Relaxed point defects in Cu2GeTeS2 (Imm2)

Each is one defect in a periodic cell, named by the atoms that it adds and removes. Nearby atoms may have rearranged, and its site needn't be the most stable one. Unless it was free, the lattice is the bulk crystal's, which may come from another functional.

One interstitial H atom (Cu16Ge8HS16Te8, charge +1), loosely relaxed in r2SCAN:
49
Lattice="7.868 0 -5.5487 -7.868 0 -5.5487 0 11.4679 0" pbc="T T T"
Ge 0.006 11.321 -10.724
S 0.255 1.966 -9.712
Te -0.005 5.73 -9.611
S 0.019 9.438 -9.533
H -0.925 1.948 -8.971
Cu -1.965 9.318 -8.405
Cu 2.052 2.102 -8.292
Cu 1.974 9.321 -8.335
Cu -2.624 2.16 -7.881
Ge 1.972 5.739 -7.876
Ge -1.976 5.763 -7.871
Te -5.88 11.466 -6.853
Te 5.879 11.466 -6.855
S -5.881 3.797 -6.777
S 1.978 3.778 -6.769
S 5.903 3.781 -6.781
S -5.888 7.706 -6.769
S -1.962 7.718 -6.773
S 1.969 7.685 -6.756
S 5.904 7.696 -6.774
Te -1.978 11.414 -6.827
Te 1.965 11.447 -6.834
S -1.925 3.847 -6.672
Cu -3.931 3.612 -5.569
Cu 3.942 3.654 -5.61
Cu -3.93 7.848 -5.578
Cu 3.937 7.844 -5.585
Cu -0.004 7.869 -5.583
Cu 0.07 3.617 -5.53
Ge 0.008 0.015 -5.077
Ge -3.939 11.432 -5.068
Ge 3.929 11.44 -5.088
Te -3.937 5.735 -4.07
Te 3.938 5.735 -4.073
Te 0.01 5.757 -4.073
S -3.906 1.952 -4.001
S 0.003 1.972 -3.973
S 3.877 1.992 -4.045
S -3.936 9.475 -3.977
S -0.002 9.511 -3.994
S 3.926 9.482 -3.994
Cu -1.965 2.122 -2.797
Cu 1.961 2.135 -2.789
Cu -1.963 9.345 -2.803
Cu 1.963 9.348 -2.803
Ge -1.961 5.745 -2.34
Ge 1.973 5.76 -2.335
Cu 0.008 3.684 -0.095
Cu 0.001 7.814 -0.048

One interstitial H atom (Cu16Ge8HS16Te8, charge -1), loosely relaxed in r2SCAN:
49
Lattice="7.868 0 -5.5487 -7.868 0 -5.5487 0 11.4679 0" pbc="T T T"
Ge 0.47 11.467 -10.302
H 1.896 0.002 -9.558
Te -0.021 5.738 -9.576
S -0.043 2.055 -9.458
S -0.043 9.406 -9.462
Cu -2.018 2.104 -8.302
Cu 1.94 2.194 -8.251
Cu -2.009 9.348 -8.298
Cu 1.942 9.269 -8.258
Ge -1.988 5.729 -7.822
Ge 1.939 5.729 -7.808
S -5.938 3.755 -6.76
S -5.917 7.699 -6.759
Te -2.012 11.462 -6.785
Te 1.972 11.465 -6.779
Te 6.028 0.001 -6.7
S 5.875 3.749 -6.748
S -2.016 3.764 -6.726
S 1.947 3.798 -6.666
S -1.994 7.691 -6.723
S 1.96 7.663 -6.673
S 5.883 7.714 -6.748
Cu 7.836 3.628 -5.551
Cu -3.987 3.602 -5.541
Cu -0.053 3.615 -5.536
Cu 3.94 3.619 -5.521
Cu -3.963 7.841 -5.532
Cu -0.032 7.84 -5.529
Cu 3.944 7.84 -5.523
Ge -4.055 11.464 -5.069
Ge -0.023 11.462 -5.08
Ge 4.008 11.462 -5.11
S -3.971 1.977 -3.954
S -0.064 1.957 -3.973
S 3.915 1.951 -3.975
Te -3.979 5.721 -4.026
Te -0.048 5.727 -4.026
Te 3.922 5.732 -4.027
S -3.97 9.481 -3.957
S -0.064 9.5 -3.97
S 3.918 9.506 -3.974
Cu 1.922 2.129 -2.829
Cu 1.926 9.318 -2.834
Cu -2.032 2.04 -2.729
Cu -2.03 9.425 -2.728
Ge -2.004 5.731 -2.27
Ge 1.938 5.727 -2.295
Te 1.955 11.457 -1.404
Cu -0.017 7.845 -0.018

One interstitial H atom (Cu16Ge8HS16Te8, charge -3), relaxed in r2SCAN:
49
Lattice="7.868 0 -5.5487 -7.868 0 -5.5487 0 11.4679 0" pbc="T T T"
Cu 0.016 7.904 -11.051
Cu 0.001 3.585 -11.044
Ge 0.37 11.454 -10.44
H 1.952 11.448 -9.711
Te -0.01 5.735 -9.586
S -0.051 2.052 -9.377
S -0.039 9.397 -9.353
Cu -2.037 2.109 -8.269
Cu -2.038 9.35 -8.264
Cu 1.944 2.2 -8.214
Cu 1.963 9.248 -8.201
Ge -1.985 5.717 -7.816
Ge 1.935 5.724 -7.805
Te 6.084 0.009 -6.778
S -5.934 3.711 -6.753
S -5.92 7.753 -6.758
Te -2.214 11.457 -6.786
Te 1.944 11.464 -6.768
S -2.046 3.762 -6.696
S 5.922 3.768 -6.721
S -2.037 7.676 -6.707
S 5.947 7.699 -6.721
S 1.945 3.808 -6.643
S 1.95 7.636 -6.636
Cu -0.078 3.632 -5.561
Cu 3.957 3.643 -5.56
Cu -0.079 7.82 -5.559
Cu 3.981 7.843 -5.587
Cu -4.01 3.576 -5.497
Cu -4.003 7.861 -5.49
Ge 4.034 0.001 -5.157
Ge -0.151 11.463 -5.165
Ge -4.338 11.447 -4.884
S -0.048 1.97 -4.029
S 3.949 1.983 -4.033
Te -3.971 5.72 -4.01
Te -0.013 5.727 -4.013
Te 3.928 5.745 -4.039
S -0.035 9.486 -4.028
S 3.954 9.484 -4.037
S -3.933 2.044 -3.833
S -3.908 9.392 -3.821
Cu 1.952 2.191 -2.911
Cu 1.954 9.291 -2.899
Cu -1.947 2.098 -2.734
Cu -1.925 9.377 -2.719
Ge -1.978 5.734 -2.265
Ge 1.97 5.73 -2.239
Te 1.991 0.007 -1.628

One interstitial H atom (Cu16Ge8HS16Te8, charge -2, atomic moments summing to 0.7 μB), relaxed in r2SCAN:
49
Lattice="7.868 0 -5.5487 -7.868 0 -5.5487 0 11.4679 0" pbc="T T T"
Cu 0 3.593 -11.056
Cu 0.009 7.874 -11.058
Ge 0.362 11.461 -10.44
H 1.948 11.463 -9.7
Te -0.006 5.732 -9.57
S -0.028 2.037 -9.406
S -0.024 9.419 -9.398
Cu -2.011 2.071 -8.274
Cu -2.009 9.38 -8.273
Cu 1.957 2.2 -8.223
Cu 1.961 9.257 -8.22
Ge -1.985 5.724 -7.815
Ge 1.951 5.73 -7.802
S -5.933 3.732 -6.764
S -5.917 7.73 -6.759
Te 1.946 11.464 -6.778
Te 6.043 0.002 -6.743
S -2.033 3.759 -6.724
S 5.91 3.766 -6.715
S -2.02 7.691 -6.727
S 5.929 7.701 -6.724
Te -2.151 11.458 -6.741
S 1.945 3.81 -6.65
S 1.952 7.648 -6.647
Cu -0.075 3.623 -5.56
Cu -0.07 7.824 -5.552
Cu 3.966 7.837 -5.557
Cu -3.997 3.587 -5.525
Cu 3.949 3.628 -5.538
Cu -3.98 7.858 -5.515
Ge -0.106 11.461 -5.133
Ge 4.003 11.464 -5.137
Ge -4.339 11.464 -4.904
S -0.046 1.965 -4.011
S 3.952 1.962 -4.008
Te -3.964 5.724 -4.019
Te -0.032 5.725 -4.023
Te 3.924 5.736 -4.026
S -0.044 9.489 -4.01
S 3.954 9.495 -4.012
S -3.937 2.036 -3.868
S -3.934 9.423 -3.872
Cu 1.956 2.169 -2.889
Cu 1.956 9.293 -2.888
Cu -1.963 2.085 -2.723
Cu -1.963 9.387 -2.727
Ge -1.983 5.732 -2.261
Ge 1.95 5.732 -2.264
Te 1.943 11.465 -1.566

One interstitial H atom (Cu16Ge8HS16Te8, atomic moments summing to 0.7 μB), loosely relaxed in r2SCAN:
49
Lattice="7.868 0 -5.5487 -7.868 0 -5.5487 0 11.4679 0" pbc="T T T"
Ge -0.182 11.342 -10.517
S 0.358 2.153 -9.622
Te -0.002 5.733 -9.604
S 0.039 9.296 -9.479
H -0.795 2.165 -8.855
Cu -1.953 9.278 -8.371
Cu 1.989 9.306 -8.324
Cu 2.138 2.148 -8.224
Cu -2.609 2.136 -7.892
Ge 1.974 5.743 -7.855
Ge -1.97 5.751 -7.869
Te 5.83 11.441 -6.979
Te 1.964 11.446 -6.853
S -5.878 3.787 -6.815
S 5.916 3.758 -6.809
S -5.9 7.698 -6.798
S 5.91 7.708 -6.803
Te -2.013 11.394 -6.838
Te -6.041 11.457 -6.785
S -1.926 3.83 -6.68
S 2.018 3.81 -6.704
S -1.975 7.683 -6.743
S 1.997 7.683 -6.729
Cu -3.943 3.601 -5.603
Cu 4.005 3.635 -5.574
Cu -3.962 7.822 -5.596
Cu 0.003 7.873 -5.598
Cu 3.972 7.86 -5.563
Cu 0.068 3.621 -5.537
Ge -0.005 0.014 -5.118
Ge -4.024 11.429 -5.118
Ge 3.963 11.43 -5.146
Te -3.952 5.72 -4.072
Te 3.96 5.738 -4.079
Te -0.002 5.759 -4.082
S -3.911 1.951 -4.04
S 0.01 1.964 -3.999
S 3.879 1.958 -4.043
S -3.962 9.462 -4.024
S 0.009 9.516 -4.019
S 3.937 9.506 -3.979
Cu -1.975 9.314 -2.885
Cu -1.967 2.122 -2.85
Cu 1.959 2.078 -2.785
Cu 1.962 9.381 -2.793
Ge 1.976 5.752 -2.359
Ge -1.968 5.74 -2.341
Cu 0.016 3.709 -0.13
Cu -0.002 7.796 -0.073
